Relaxed structures from a DFT study of CCHCCHCO adsorbed on Co(0001)

They can include metastable forms and reference structures, such as a clean host or a free molecule. Learned potentials proposed many of the starting structures, and made any amorphous part.

A slab (C5Co64H2O, net moment 101.1 μB), relaxed in rev-vdW-DF2 with the first 32 atoms held:
72
Lattice="9.913 0 0 -4.9565 8.5849 0 0 0 22.5" pbc="T T F"
Co 0 1.431 6
Co 2.478 1.431 6
Co 4.957 1.431 6
Co 7.435 1.431 6
Co -1.239 3.577 6
Co 1.239 3.577 6
Co 3.717 3.577 6
Co 6.196 3.577 6
Co -2.478 5.723 6
Co 0 5.723 6
Co 2.478 5.723 6
Co 4.957 5.723 6
Co -3.717 7.87 6
Co -1.239 7.87 6
Co 1.239 7.87 6
Co 3.717 7.87 6
Co 1.239 0.715 8.001
Co 3.717 0.715 8.001
Co 6.196 0.715 8.001
Co 8.674 0.715 8.001
Co 0 2.862 8.001
Co 2.478 2.862 8.001
Co 4.957 2.862 8.001
Co 7.435 2.862 8.001
Co -1.239 5.008 8.001
Co 1.239 5.008 8.001
Co 3.717 5.008 8.001
Co 6.196 5.008 8.001
Co -2.478 7.154 8.001
Co 0 7.154 8.001
Co 2.478 7.154 8.001
Co 4.957 7.154 8.001
Co 0 1.431 10.027
Co 2.493 1.424 10.039
Co 7.424 1.414 10.027
Co -1.242 3.575 10.028
Co 1.242 3.571 10.029
Co 3.726 3.576 10.032
Co 6.199 3.577 10.033
Co -0.007 5.722 10.021
Co 2.472 5.719 10.031
Co 4.952 5.722 10.018
Co -3.709 7.865 10.029
Co 1.237 7.869 10.033
Co 3.717 7.867 10.028
Co 4.953 1.43 10.052
Co -2.467 5.726 10.056
Co -1.237 7.877 10.073
Co 1.232 0.728 11.955
Co 6.223 0.69 11.979
Co 8.686 0.706 11.969
Co 7.495 2.808 11.995
Co 0.014 2.86 11.967
Co 2.495 2.873 11.963
Co 4.946 2.87 12.04
Co -1.198 4.964 12.027
Co 1.233 5 11.972
Co 3.696 5.02 11.964
Co 6.167 5.069 11.992
Co 0.022 7.099 12.024
Co 2.474 7.145 11.967
Co -2.501 7.184 12.037
Co 4.935 7.172 11.951
Co 3.748 0.772 12.071
C 6.251 3.537 13.169
C -2.285 5.485 13.543
C -1.064 7.625 13.528
O 4.144 0.245 13.934
C 6.556 4.636 14.007
C -2.043 6.771 14.118
H 5.942 4.907 14.878
H -2.607 7.132 14.991

A slab (C5Co64H2O, net moment 101 μB), relaxed in rev-vdW-DF2 with the first 32 atoms held:
72
Lattice="9.913 0 0 -4.9565 8.5849 0 0 0 22.5" pbc="T T F"
Co 0 1.431 6
Co 2.478 1.431 6
Co 4.957 1.431 6
Co 7.435 1.431 6
Co -1.239 3.577 6
Co 1.239 3.577 6
Co 3.717 3.577 6
Co 6.196 3.577 6
Co -2.478 5.723 6
Co 0 5.723 6
Co 2.478 5.723 6
Co 4.957 5.723 6
Co -3.717 7.87 6
Co -1.239 7.87 6
Co 1.239 7.87 6
Co 3.717 7.87 6
Co 1.239 0.715 8.001
Co 3.717 0.715 8.001
Co 6.196 0.715 8.001
Co 8.674 0.715 8.001
Co 0 2.862 8.001
Co 2.478 2.862 8.001
Co 4.957 2.862 8.001
Co 7.435 2.862 8.001
Co -1.239 5.008 8.001
Co 1.239 5.008 8.001
Co 3.717 5.008 8.001
Co 6.196 5.008 8.001
Co -2.478 7.154 8.001
Co 0 7.154 8.001
Co 2.478 7.154 8.001
Co 4.957 7.154 8.001
Co 0.005 1.432 10.029
Co 2.485 1.423 10
Co 4.958 1.423 10.002
Co 7.428 1.415 10
Co -1.23 3.582 10.039
Co 6.199 3.569 10.045
Co -2.471 5.722 10.047
Co 0.008 5.714 10.038
Co 4.944 5.714 10.026
Co -3.717 7.864 10.025
Co -1.236 7.865 10.031
Co 1.236 7.864 10.035
Co 3.717 7.865 10.026
Co 1.251 3.585 10.055
Co 3.726 3.575 10.057
Co 2.471 5.712 10.059
Co 1.262 0.73 11.954
Co 6.197 0.743 11.957
Co 8.677 0.723 11.961
Co 3.731 0.752 11.958
Co 0.014 2.837 11.98
Co 2.498 2.846 12.012
Co 4.98 2.841 12.026
Co 7.483 2.833 12.006
Co 3.706 5.052 12.031
Co 6.168 5.085 12
Co -2.472 7.196 11.972
Co -0.019 7.167 11.966
Co 2.472 7.19 11.964
Co 4.95 7.198 11.956
Co -1.261 5.007 12.063
Co 1.178 5.03 12.063
C 7.418 4.228 13.228
C 2.558 4.023 13.528
C 5.028 4.01 13.559
O 1.392 4.417 13.938
C 6.293 4.539 14.023
C 3.789 4.444 14.119
H 6.346 5.233 14.873
H 3.753 5.117 14.989

A slab (C5Co64H2O, net moment 101.2 μB), relaxed in rev-vdW-DF2 with the first 32 atoms held:
72
Lattice="9.913 0 0 -4.9565 8.5849 0 0 0 22.5" pbc="T T F"
Co 0 1.431 6
Co 2.478 1.431 6
Co 4.957 1.431 6
Co 7.435 1.431 6
Co -1.239 3.577 6
Co 1.239 3.577 6
Co 3.717 3.577 6
Co 6.196 3.577 6
Co -2.478 5.723 6
Co 0 5.723 6
Co 2.478 5.723 6
Co 4.957 5.723 6
Co -3.717 7.87 6
Co -1.239 7.87 6
Co 1.239 7.87 6
Co 3.717 7.87 6
Co 1.239 0.715 8.001
Co 3.717 0.715 8.001
Co 6.196 0.715 8.001
Co 8.674 0.715 8.001
Co 0 2.862 8.001
Co 2.478 2.862 8.001
Co 4.957 2.862 8.001
Co 7.435 2.862 8.001
Co -1.239 5.008 8.001
Co 1.239 5.008 8.001
Co 3.717 5.008 8.001
Co 6.196 5.008 8.001
Co -2.478 7.154 8.001
Co 0 7.154 8.001
Co 2.478 7.154 8.001
Co 4.957 7.154 8.001
Co 4.96 1.429 10.032
Co -1.241 3.563 10.023
Co 1.239 3.569 10.034
Co 3.7 3.57 10.027
Co 6.196 3.568 10.029
Co -2.48 5.722 10.029
Co -0.004 5.714 10.029
Co 2.478 5.72 10.027
Co 4.959 5.716 10.027
Co -3.711 7.879 10.037
Co -1.232 7.872 10.03
Co 1.24 7.861 10.019
Co 3.721 7.872 10.028
Co 0.011 1.423 10.074
Co 2.478 1.423 10.052
Co 7.445 1.433 10.057
Co 3.715 0.691 12.037
Co 6.228 0.657 11.995
Co 8.684 0.674 12.035
Co -0.035 2.897 12.029
Co 2.473 2.89 11.98
Co 4.941 2.939 11.995
Co 7.415 2.913 12.031
Co -1.248 4.998 11.97
Co 1.228 5.001 11.965
Co 3.715 5.018 11.97
Co 6.201 5.014 11.967
Co 0.001 7.123 11.962
Co 2.485 7.124 11.951
Co 4.968 7.138 11.955
Co -2.456 7.157 11.961
Co 1.304 0.707 12.078
C 4.93 1.495 13.168
C -0.146 1.686 13.53
C 7.303 1.713 13.548
O 1.022 1.292 13.935
C 6.032 1.208 14.009
C 8.537 1.277 14.123
H 5.96 0.533 14.873
H 8.564 0.614 15
